Relaxed point defects in BiGaO4 (P2/c)

Each is one defect in a periodic cell, named by the atoms that it adds and removes. Nearby atoms may have rearranged, and its site needn't be the most stable one. Unless it was free, the lattice is the bulk crystal's, which may come from another functional.

Ga in place of one O atom (Bi16Ga17O63, charge +3), loosely relaxed in r2SCAN:
96
Lattice="9.3983 -5.6742 0.2072 -9.3983 -5.6742 -0.2072 -0.0472 -5.6742 -10.3161" pbc="T T T"
O -1.361 -9.04 -10.024
O -1.366 -14.744 -9.935
O 3.289 -14.698 -9.873
O -5.919 -11.951 -9.928
O -1.121 -11.971 -9.866
O 3.404 -8.998 -9.903
O -1.127 -6.336 -9.768
O 3.583 -11.931 -9.741
Ga -2.312 -13.262 -9.087
Bi -4.809 -10.278 -9.119
Ga -2.482 -7.63 -9.144
Bi -0.031 -15.989 -8.987
Ga 2.316 -13.176 -9.023
Bi -0.025 -10.277 -9.032
Ga 2.301 -7.655 -9.013
Bi 4.732 -10.255 -8.926
O -3.551 -11.902 -8.362
O 1.116 -14.552 -8.059
O 1.153 -11.894 -8.13
O 5.863 -11.919 -8.054
O -3.523 -9.021 -8.134
O 1.319 -9.02 -8.005
O 1.12 -6.326 -7.956
O 5.922 -8.916 -7.785
O -1.438 -8.086 -7.551
O -6.056 -7.879 -7.55
O -1.444 -13.528 -7.307
O -1.142 -10.703 -7.293
O -5.948 -10.539 -7.275
O 3.593 -10.64 -7.177
O 3.357 -7.717 -7.242
O -1.174 -5.048 -7.24
Ga -7.229 -9.167 -6.766
Bi -4.698 -6.663 -6.563
Ga -2.442 -9.466 -6.535
Bi 0.007 -12.335 -6.405
Ga 2.324 -9.443 -6.385
Bi -0.406 -6.86 -6.376
Bi 5.127 -6.893 -6.354
Ga 2.37 -6.273 -6.369
Ga 7.092 -9.437 -6.2
O -3.475 -10.821 -5.734
O -7.963 -7.9 -5.573
O 1.329 -7.747 -5.552
O 1.194 -4.94 -5.647
O 1.095 -10.66 -5.535
O -3.501 -8.039 -5.534
O 5.856 -10.76 -5.446
O 6.027 -8.181 -5.119
O -1.252 -8.887 -4.97
O 3.559 -6.422 -4.852
O 3.334 -9.097 -4.76
O -5.808 -6.337 -4.786
O -1.133 -11.932 -4.664
O 8.229 -8.99 -4.642
O -1.224 -6.219 -4.615
Bi -4.772 -10.142 -4.005
Ga -7.115 -7.385 -3.883
Bi -0.084 -10.214 -3.81
Ga 2.424 -7.662 -3.757
Ga -2.414 -7.63 -3.842
Bi 0.075 -4.575 -3.828
Bi 4.713 -10.28 -3.717
Ga 7.093 -7.578 -3.591
O -3.554 -6.283 -3.069
O 1.184 -6.284 -3.077
O -3.263 -9.092 -2.957
O 5.772 -6.267 -2.983
O 1.524 -3.389 -2.965
O 1.092 -11.864 -2.942
O 1.296 -9.008 -2.86
O 6.064 -9.068 -2.726
O -5.933 -7.975 -2.426
O -1.241 -7.985 -2.266
O -1.225 -2.336 -2.261
O 3.45 -8.019 -2.181
O -5.861 -5.07 -2.222
O -1.159 -10.728 -2.075
O -1.081 -5.036 -2.124
O 3.559 -5.076 -1.98
Ga -2.335 -9.368 -1.307
Bi -4.684 -6.712 -1.335
Bi 0.046 -6.701 -1.304
Ga -2.338 -3.765 -1.318
Ga 2.357 -9.396 -1.222
Bi 4.71 -6.666 -1.21
Ga 2.418 -3.742 -1.222
Bi -0.015 -1.027 -1.229
O -3.578 -5.039 -0.509
O 1.154 -10.725 -0.379
O 1.176 -5.027 -0.436
O -3.4 -2.293 -0.437
O -3.374 -7.975 -0.347
O 1.343 -7.942 -0.309
O 5.912 -5.046 -0.303
O 1.34 -2.299 -0.317

Ga in place of one O atom (Bi16Ga17O63, charge +5), loosely relaxed in r2SCAN:
96
Lattice="9.3983 -5.6742 0.2072 -9.3983 -5.6742 -0.2072 -0.0472 -5.6742 -10.3161" pbc="T T T"
O -1.294 -14.738 -9.986
O -5.817 -12.011 -10.011
O -1.425 -9.056 -10.021
O 3.36 -9.047 -9.969
O -1.127 -6.335 -9.904
O 3.326 -14.725 -9.842
O -1.089 -11.984 -9.839
O 3.559 -12.043 -9.676
Bi -4.637 -10.322 -9.251
Bi 0.071 -16.057 -9.166
Bi 0.052 -10.202 -9.177
Ga -2.297 -13.291 -9.073
Ga 2.184 -13.274 -9.079
Ga -2.432 -7.584 -9.135
Ga 2.348 -7.617 -8.998
Bi 4.645 -10.257 -8.921
O -3.459 -11.95 -8.299
O 1.172 -11.895 -8.197
O -3.643 -8.902 -8.089
O 1.132 -6.296 -8.13
O 5.875 -11.869 -8.037
O 1.274 -8.99 -8.007
O 1.429 -14.793 -7.907
O 6.009 -8.999 -7.919
O -5.778 -10.896 -7.566
O -1.449 -7.899 -7.48
O -1.173 -10.545 -7.429
O 3.464 -8.038 -7.402
O -1.138 -13.566 -7.338
O -1.018 -4.856 -7.261
O 3.552 -10.76 -7.162
Ga 0.123 -14.772 -6.459
Ga -2.424 -9.353 -6.541
Bi -4.591 -6.624 -6.476
Bi -0.015 -11.97 -6.446
Ga 2.385 -9.326 -6.378
Bi -0.07 -6.818 -6.449
Bi 4.788 -6.779 -6.403
Ga -6.749 -10.059 -6.33
Ga 6.862 -9.426 -6.295
O -3.573 -10.702 -5.758
O 1.244 -13.459 -5.613
O 0.997 -4.944 -5.585
O 1.158 -10.527 -5.508
O -3.403 -7.982 -5.506
O 1.393 -7.851 -5.475
O 5.85 -10.717 -5.407
O 6.077 -7.959 -5.334
O -5.943 -8.966 -5.102
O -1.273 -8.959 -4.929
O -5.873 -6.249 -4.854
O 8.218 -9.067 -4.751
O 3.481 -8.927 -4.784
O 3.478 -6.119 -4.784
O -1.166 -11.838 -4.697
O -1.159 -6.262 -4.723
Ga -7.099 -7.583 -4.119
Bi -4.629 -10.273 -3.976
Ga -2.332 -7.599 -3.888
Bi -0.048 -10.184 -3.752
Ga 2.395 -7.555 -3.814
Bi 4.66 -10.247 -3.692
Ga 7.091 -7.554 -3.721
Bi -0.091 -4.675 -3.687
O -3.577 -6.303 -3.15
O 1.125 -11.951 -3.076
O 1.119 -6.313 -3.006
O 5.811 -6.313 -2.95
O 1.338 -3.381 -2.972
O -3.369 -9.028 -2.948
O 1.376 -9.01 -2.87
O 6.093 -9.054 -2.839
O -6.019 -7.997 -2.479
O -1.245 -2.389 -2.361
O -1.244 -8.071 -2.32
O 3.43 -7.972 -2.191
O -5.826 -5.078 -2.209
O -1.153 -10.769 -2.076
O 3.57 -5.06 -2.088
O -1.211 -5.14 -2.042
Bi -4.672 -6.822 -1.433
Ga -2.374 -3.716 -1.364
Bi 0.04 -1.116 -1.35
Ga -2.339 -9.437 -1.3
Bi -0.004 -6.807 -1.267
Ga 2.382 -3.733 -1.314
Ga 2.415 -9.416 -1.245
Bi 4.696 -6.695 -1.177
O -3.518 -5.099 -0.634
O 1.248 -10.821 -0.517
O 1.2 -5.104 -0.541
O -3.323 -8.001 -0.386
O -3.404 -2.309 -0.425
O 1.269 -8.095 -0.287
O 5.84 -5.068 -0.303
O 1.285 -2.394 -0.29

Ga in place of one Bi atom (Bi15Ga17O64, charge -2), loosely relaxed in r2SCAN:
96
Lattice="9.3983 -5.6742 0.2072 -9.3983 -5.6742 -0.2072 -0.0472 -5.6742 -10.3161" pbc="T T T"
O -1.294 -14.781 -9.959
O -5.873 -11.97 -9.998
O -1.347 -9.036 -10.014
O 3.375 -14.721 -9.949
O -1.177 -11.976 -9.861
O 3.342 -9.039 -9.912
O -1.186 -6.246 -9.803
O 3.498 -11.997 -9.741
Ga -2.327 -13.378 -9.085
Bi -4.729 -10.305 -9.14
Ga -2.364 -7.576 -9.077
Ga -0.041 -15.966 -9.028
Ga 2.245 -13.381 -8.969
Bi -0.041 -10.293 -9.027
Ga 2.283 -7.579 -8.975
Bi 4.647 -10.305 -8.914
O -3.578 -11.996 -8.312
O 1.096 -11.977 -8.193
O 1.107 -6.247 -8.25
O 1.214 -14.785 -8.095
O 5.792 -11.969 -8.053
O -3.424 -9.038 -8.141
O 1.264 -9.037 -8.037
O 5.943 -9.046 -7.898
O -6.052 -7.987 -7.557
O -1.393 -13.601 -7.391
O -5.846 -10.731 -7.399
O -1.351 -7.968 -7.436
O -1.095 -4.981 -7.367
O -1.166 -10.711 -7.288
O 3.357 -7.967 -7.349
O 3.51 -10.719 -7.172
Ga -7.143 -9.411 -6.693
Bi -0.018 -6.632 -6.554
Bi -0.027 -12.399 -6.458
Ga -2.373 -9.387 -6.503
Bi -4.752 -6.74 -6.543
Ga 2.298 -9.372 -6.404
Bi 4.703 -6.74 -6.352
Ga 7.069 -9.45 -6.316
O -3.568 -10.727 -5.709
O -8.118 -7.975 -5.667
O 1.109 -10.719 -5.611
O 1.152 -5.052 -5.583
O 5.812 -10.736 -5.498
O -3.429 -7.988 -5.541
O 1.26 -7.94 -5.483
O 5.979 -8.013 -5.322
O -6.038 -9.047 -4.998
O -1.338 -9.068 -4.854
O 3.358 -9.046 -4.774
O -5.869 -6.301 -4.801
O -1.16 -11.981 -4.717
O -1.14 -6.31 -4.738
O 8.072 -9.058 -4.644
O 3.559 -6.307 -4.613
Bi -4.716 -10.28 -3.972
Ga -7.086 -7.633 -4.022
Bi -0.022 -10.321 -3.862
Ga -2.346 -7.631 -3.924
Bi -0.012 -4.648 -3.875
Bi 4.682 -10.281 -3.765
Ga 2.318 -7.62 -3.842
Ga 7.047 -7.619 -3.69
O -3.562 -6.3 -3.143
O 1.106 -11.986 -3
O 1.127 -6.308 -3.02
O 1.293 -9.059 -2.887
O -3.395 -9.046 -2.946
O 5.806 -6.307 -2.916
O 1.304 -3.394 -2.883
O 6.008 -9.046 -2.757
O -6.004 -7.989 -2.404
O -1.312 -7.975 -2.28
O -1.292 -2.267 -2.257
O -1.188 -10.725 -2.154
O 3.387 -8.017 -2.211
O -5.847 -5.064 -2.242
O -1.143 -5.045 -2.127
O 3.533 -5.053 -2.029
Bi -4.681 -6.739 -1.401
Ga -2.289 -9.41 -1.251
Bi -0.007 -6.727 -1.28
Ga -2.331 -3.696 -1.334
Ga 2.296 -9.452 -1.216
Bi 4.659 -6.742 -1.178
Ga 2.338 -3.714 -1.234
Bi -0.016 -0.958 -1.186
O -3.545 -5.043 -0.567
O 1.131 -5.038 -0.451
O 1.06 -10.656 -0.373
O -3.38 -7.985 -0.389
O -3.388 -2.29 -0.389
O 1.363 -7.926 -0.35
O 5.812 -5.056 -0.34
O 1.316 -2.294 -0.301

Ga in place of one Bi atom (Bi15Ga17O64, charge -1, atomic moments summing to 0.8 μB), loosely relaxed in r2SCAN:
96
Lattice="9.3983 -5.6742 0.2072 -9.3983 -5.6742 -0.2072 -0.0472 -5.6742 -10.3161" pbc="T T T"
O -5.87 -11.97 -9.997
O -1.354 -9.041 -10.016
O -1.299 -14.825 -9.934
O 3.331 -14.739 -9.919
O -1.17 -11.983 -9.869
O 3.353 -9.034 -9.919
O 3.499 -11.993 -9.756
O -1.184 -6.264 -9.803
Ga -2.334 -13.337 -9.074
Bi -4.724 -10.308 -9.139
Ga -2.378 -7.59 -9.076
Ga -0.037 -16.058 -9.026
Ga 2.252 -13.341 -8.979
Bi -0.041 -10.289 -9.027
Ga 2.296 -7.589 -8.976
Bi 4.641 -10.308 -8.916
O -3.581 -11.991 -8.297
O 1.09 -11.984 -8.184
O 1.105 -6.263 -8.247
O 1.218 -14.824 -8.119
O 5.788 -11.971 -8.056
O -3.436 -9.035 -8.132
O 1.272 -9.042 -8.036
O 5.987 -9.066 -7.929
O -6.069 -7.987 -7.563
O -1.333 -13.631 -7.419
O -5.857 -10.732 -7.405
O -1.35 -7.973 -7.438
O 3.38 -7.981 -7.356
O -1.083 -4.993 -7.363
O -1.175 -10.711 -7.292
O 3.511 -10.723 -7.175
Ga -7.12 -9.411 -6.665
Ga -2.376 -9.384 -6.497
Bi -4.753 -6.741 -6.546
Bi -0.016 -6.651 -6.537
Bi -0.038 -12.374 -6.44
Ga 2.308 -9.374 -6.399
Ga 7.079 -9.456 -6.318
Bi 4.694 -6.735 -6.343
O -3.577 -10.718 -5.709
O -8.125 -7.976 -5.68
O 1.107 -10.709 -5.602
O 1.152 -5.05 -5.592
O 5.812 -10.733 -5.504
O -3.43 -7.982 -5.539
O 1.274 -7.94 -5.481
O 6.003 -7.999 -5.353
O -6.035 -9.036 -4.995
O -1.335 -9.055 -4.853
O 3.37 -9.035 -4.77
O -5.872 -6.295 -4.808
O -1.169 -11.967 -4.708
O -1.137 -6.304 -4.733
O 8.072 -9.05 -4.649
O 3.557 -6.3 -4.607
Bi -4.716 -10.273 -3.972
Ga -7.087 -7.622 -4.026
Bi -0.025 -10.307 -3.853
Ga -2.344 -7.621 -3.92
Bi -0.008 -4.632 -3.885
Bi 4.683 -10.285 -3.766
Ga 2.325 -7.617 -3.835
Ga 7.041 -7.618 -3.697
O -3.559 -6.295 -3.136
O 1.104 -11.979 -3.004
O -3.399 -9.033 -2.951
O 1.137 -6.292 -3.03
O 1.293 -9.05 -2.882
O 5.808 -6.301 -2.924
O 1.302 -3.38 -2.885
O 5.995 -9.035 -2.76
O -6.001 -7.982 -2.407
O -1.306 -7.975 -2.265
O -1.306 -2.265 -2.259
O 3.362 -7.999 -2.179
O -5.846 -5.058 -2.236
O -1.188 -10.723 -2.146
O -1.141 -5.034 -2.137
O 3.542 -5.044 -2.029
Bi -4.68 -6.738 -1.398
Ga -2.316 -9.41 -1.283
Bi 0.004 -6.697 -1.299
Ga -2.34 -3.698 -1.339
Ga 2.285 -9.456 -1.214
Bi 4.67 -6.736 -1.188
Ga 2.342 -3.708 -1.24
Bi -0.018 -0.976 -1.201
O -3.545 -5.046 -0.563
O 1.049 -10.667 -0.376
O -3.363 -7.985 -0.382
O 1.141 -5.036 -0.446
O -3.412 -2.306 -0.383
O 1.298 -7.957 -0.32
O 5.821 -5.057 -0.335
O 1.316 -2.298 -0.3

Bi in place of one O atom (Bi17Ga16O63, charge +5), loosely relaxed in r2SCAN:
96
Lattice="9.3983 -5.6742 0.2072 -9.3983 -5.6742 -0.2072 -0.0472 -5.6742 -10.3161" pbc="T T T"
O 3.387 -8.797 -10.158
O -5.886 -11.939 -10.015
O -1.38 -9.259 -10.04
O -1.217 -14.861 -9.948
O -1.076 -12.014 -9.907
O -6.286 -9.177 -9.903
O -1.233 -6.648 -9.865
O 3.596 -11.809 -9.76
Ga -2.301 -13.172 -9.066
Bi -4.711 -10.379 -9.135
Ga -2.408 -8.018 -9.068
Ga 2.246 -7.542 -9.057
Bi 0.865 -15.527 -8.952
Ga 2.502 -13.041 -8.985
Bi 0.019 -10.366 -9.017
Bi 7.175 -10.759 -8.854
Bi 4.19 -9.979 -8.79
O -3.611 -12.046 -8.252
O 1.094 -12.108 -8.154
O 1.511 -9.205 -8.15
O 1.096 -6.298 -8.244
O 5.837 -12.169 -8.109
O -3.475 -9.166 -8.022
O 5.999 -9.227 -7.97
O -6.061 -8.03 -7.566
O -1.299 -13.69 -7.453
O -1.225 -8.116 -7.48
O 3.495 -8.115 -7.466
O -5.913 -10.775 -7.407
O -1.15 -10.803 -7.309
O -1.136 -4.99 -7.302
O 3.469 -10.845 -7.097
Bi -4.69 -6.789 -6.484
Bi 0.002 -6.748 -6.503
Bi -0.03 -12.397 -6.358
Ga -2.294 -9.473 -6.441
Ga -6.844 -9.434 -6.385
Ga 2.304 -9.402 -6.317
Bi 4.663 -6.739 -6.292
Ga 7.08 -9.331 -6.133
O -3.562 -10.735 -5.684
O -8.027 -7.978 -5.698
O 1.11 -4.952 -5.745
O 1.092 -10.685 -5.588
O -3.297 -7.965 -5.574
O 5.835 -10.704 -5.539
O 1.388 -7.899 -5.517
O 6.018 -7.946 -5.313
O -1.269 -9 -4.851
O -5.85 -8.932 -4.914
O 3.439 -8.974 -4.774
O -5.847 -6.231 -4.831
O -1.098 -6.249 -4.778
O -1.158 -11.915 -4.664
O 8.168 -8.952 -4.629
O 3.556 -6.221 -4.587
Ga -7.04 -7.535 -4.033
Bi -4.61 -10.273 -3.927
Ga -2.294 -7.546 -3.929
Bi 0.049 -4.616 -3.919
Bi 4.737 -10.267 -3.778
Bi 0.007 -10.245 -3.825
Ga 2.401 -7.587 -3.808
Ga 7.086 -7.585 -3.655
O -3.515 -6.26 -3.145
O 1.233 -6.233 -3.06
O 1.153 -11.91 -3.049
O -3.373 -8.944 -2.952
O 1.343 -8.972 -2.877
O 5.918 -6.24 -2.859
O 1.329 -3.327 -2.945
O 6.036 -9.016 -2.774
O -6.023 -7.916 -2.419
O -1.204 -7.942 -2.319
O -1.064 -5.053 -2.183
O -5.764 -5.006 -2.241
O -1.326 -2.268 -2.217
O -1.142 -10.682 -2.081
O 3.411 -7.909 -2.104
O 3.672 -4.988 -1.975
Ga -2.291 -9.255 -1.408
Bi -4.657 -6.741 -1.424
Ga -2.323 -3.795 -1.398
Ga 2.414 -9.397 -1.312
Bi 0.11 -6.69 -1.341
Ga 2.301 -3.705 -1.345
Bi 0.039 -1.008 -1.33
Bi 4.789 -6.695 -1.169
O 1.18 -10.714 -0.508
O -3.521 -5.105 -0.539
O -3.278 -7.932 -0.364
O 1.243 -5.069 -0.435
O -3.528 -2.456 -0.342
O 1.232 -2.327 -0.318
O 1.36 -7.97 -0.205
O 5.866 -4.923 -0.155

Bi in place of one Ga atom (Bi33Ga31O128, charge +2), relaxed in r2SCAN:
192
Lattice="-9.3511 0 10.1088 9.4455 0 10.5233 -9.3983 11.3485 -0.2072" pbc="T T T"
Ga -7.043 9.394 1.134
Ga -2.359 3.722 1.243
Bi -4.695 6.718 1.184
Bi -0.056 0.974 1.27
O -8.26 10.718 1.927
O -3.553 5.043 2.034
O -8.082 7.977 2.082
O -3.377 2.295 2.183
O -5.994 9.04 2.765
O -1.274 3.355 2.863
O -5.824 6.288 2.919
O -1.128 0.605 3.033
Ga -7.031 7.609 3.703
Bi -9.376 10.28 3.678
Ga -2.337 1.935 3.815
Bi -4.69 4.611 3.767
O -8.228 6.285 4.499
O -3.531 0.612 4.601
O -3.545 6.294 4.599
O 1.158 0.601 4.739
O -8.07 9.03 4.672
O -3.36 3.365 4.756
O 1.355 3.378 4.844
O -3.373 9.029 4.773
O -10.665 8.005 5.243
O -5.977 2.31 5.346
O -5.984 7.999 5.332
O -1.26 2.319 5.437
O -10.515 10.743 5.395
O -5.807 5.055 5.508
O -5.826 10.734 5.516
O -1.153 5.079 5.658
Bi -9.357 6.74 6.214
Ga -11.715 9.425 6.187
Bi -4.66 1.049 6.322
Ga -7.021 3.736 6.292
Bi -4.67 6.758 6.321
Ga -7.027 9.404 6.307
Ga -2.32 3.705 6.397
Ga -2.32 9.402 6.396
Bi 0.022 1.05 6.47
Ga 2.384 3.737 6.5
Bi 0.031 6.758 6.474
Bi 4.737 1.048 6.571
O -12.92 10.741 6.979
O -8.232 5.063 7.095
O -3.487 5.079 7.134
O -12.769 8.005 7.131
O -8.233 10.719 7.097
O -8.062 2.301 7.219
O -3.525 10.719 7.197
O 1.167 5.055 7.283
O -8.057 7.966 7.251
O -3.357 7.982 7.347
O -3.379 2.318 7.354
O 1.339 2.31 7.445
O -10.677 9.054 7.819
O -5.993 3.379 7.949
O -5.973 9.027 7.93
O -1.28 3.365 8.037
O -10.514 6.335 7.953
O -1.266 9.031 8.019
O -5.794 0.6 8.053
O 3.43 3.364 8.128
O -5.775 6.285 8.067
O -1.106 0.614 8.191
O -1.092 6.297 8.197
O 3.599 0.612 8.292
Ga -11.739 7.638 8.749
Bi -14.058 10.278 8.697
Ga -7.017 1.876 8.796
Bi -4.578 4.611 8.831
Bi -9.429 4.678 8.783
Bi -9.358 10.281 8.833
Ga -7.009 7.592 8.873
Bi -4.66 10.28 8.928
Ga -2.303 1.936 8.978
Bi 0.051 4.611 9.025
Ga -2.299 7.618 8.975
Ga 2.391 1.936 9.079
O -12.909 6.289 9.557
O -8.209 0.602 9.67
O -8.128 3.316 9.745
O -8.205 6.247 9.717
O -12.761 9.042 9.721
O -3.509 0.604 9.76
O -3.497 6.28 9.764
O -8.06 9.005 9.832
O 1.186 0.609 9.875
O -3.366 3.355 9.929
O 1.187 6.288 9.876
O -3.363 9.012 9.938
O 5.884 0.608 9.978
O 1.35 3.354 10.029
O 1.354 9.04 10.027
O 6.063 3.361 10.127
O -15.354 7.977 10.296
O -10.657 2.294 10.405
O -10.676 8 10.366
O -15.175 10.717 10.448
O -5.925 2.219 10.456
O -5.961 7.963 10.501
O -1.263 2.297 10.609
O -10.468 5.041 10.58
O -5.742 5.122 10.565
O -1.264 7.967 10.614
O -10.493 10.722 10.561
O 3.445 2.303 10.706
O -5.792 10.714 10.657
O -1.106 10.695 10.716
O -1.087 5.044 10.757
O 3.611 5.044 10.863
Ga -11.701 9.398 11.349
Bi -6.995 3.746 11.45
Bi -9.402 6.786 11.405
Bi -4.583 0.972 11.522
Ga -2.284 3.724 11.549
Bi -4.591 6.79 11.497
Ga -6.997 9.398 11.45
Bi 0.057 1.047 11.608
Bi 0.054 6.719 11.609
Ga -2.291 9.402 11.551
Bi 4.747 1.047 11.709
Ga 2.402 3.722 11.658
O -12.885 10.693 12.183
O -8.201 10.714 12.243
O -3.524 5.044 12.319
O -8.25 5.121 12.336
O -12.726 7.964 12.287
O -3.5 10.723 12.339
O -8.062 2.218 12.443
O -8.032 7.961 12.399
O -3.334 2.293 12.495
O 1.193 5.044 12.451
O -3.314 8.002 12.533
O 1.36 2.302 12.609
O -10.628 9.01 12.964
O -10.493 6.278 13.14
O -5.933 9.004 13.069
O -5.778 0.602 13.233
O -5.862 3.318 13.156
O -1.26 3.363 13.189
O -5.787 6.249 13.185
O -1.229 9.045 13.179
O -1.078 0.609 13.34
O 3.454 3.354 13.287
O -1.081 6.289 13.345
O 3.621 0.609 13.443
Ga -11.69 7.614 13.928
Bi -14.049 10.271 13.908
Ga -6.988 7.592 14.029
Bi -9.332 10.281 13.972
Ga -6.97 1.877 14.104
Ga -2.283 1.926 14.134
Bi -9.413 4.609 14.071
Bi -4.562 4.681 14.117
Ga -2.251 7.638 14.149
Bi -4.633 10.28 14.067
Ga 2.414 1.936 14.238
Bi 0.065 4.607 14.182
O -8.215 6.283 14.837
O -3.504 0.615 14.931
O -3.476 6.336 14.948
O 1.208 0.611 15.026
O -8.02 9.028 14.972
O -3.32 3.362 15.083
O -3.312 9.053 15.081
O 1.375 3.363 15.188
O -10.631 7.983 15.554
O -5.935 7.969 15.648
O -5.927 2.302 15.681
O -10.467 10.72 15.703
O -1.238 2.31 15.759
O -5.759 5.065 15.804
O -5.758 10.72 15.802
O -1.063 5.057 15.919
Ga -6.965 9.406 16.593
Bi 0.068 1.049 16.745
Ga -2.273 3.733 16.712
Bi -4.634 6.743 16.686
O -8.165 10.737 17.384
O -3.484 5.057 17.503
O -8.006 8 17.568
O -3.307 2.308 17.663
O -5.92 9.03 18.229
O -1.227 3.361 18.342
O -5.761 6.286 18.404
O -1.04 0.617 18.495
Bi -9.291 10.273 19.101
Bi -4.61 4.609 19.241
Ga -6.96 7.61 19.198
Ga -2.266 1.926 19.291
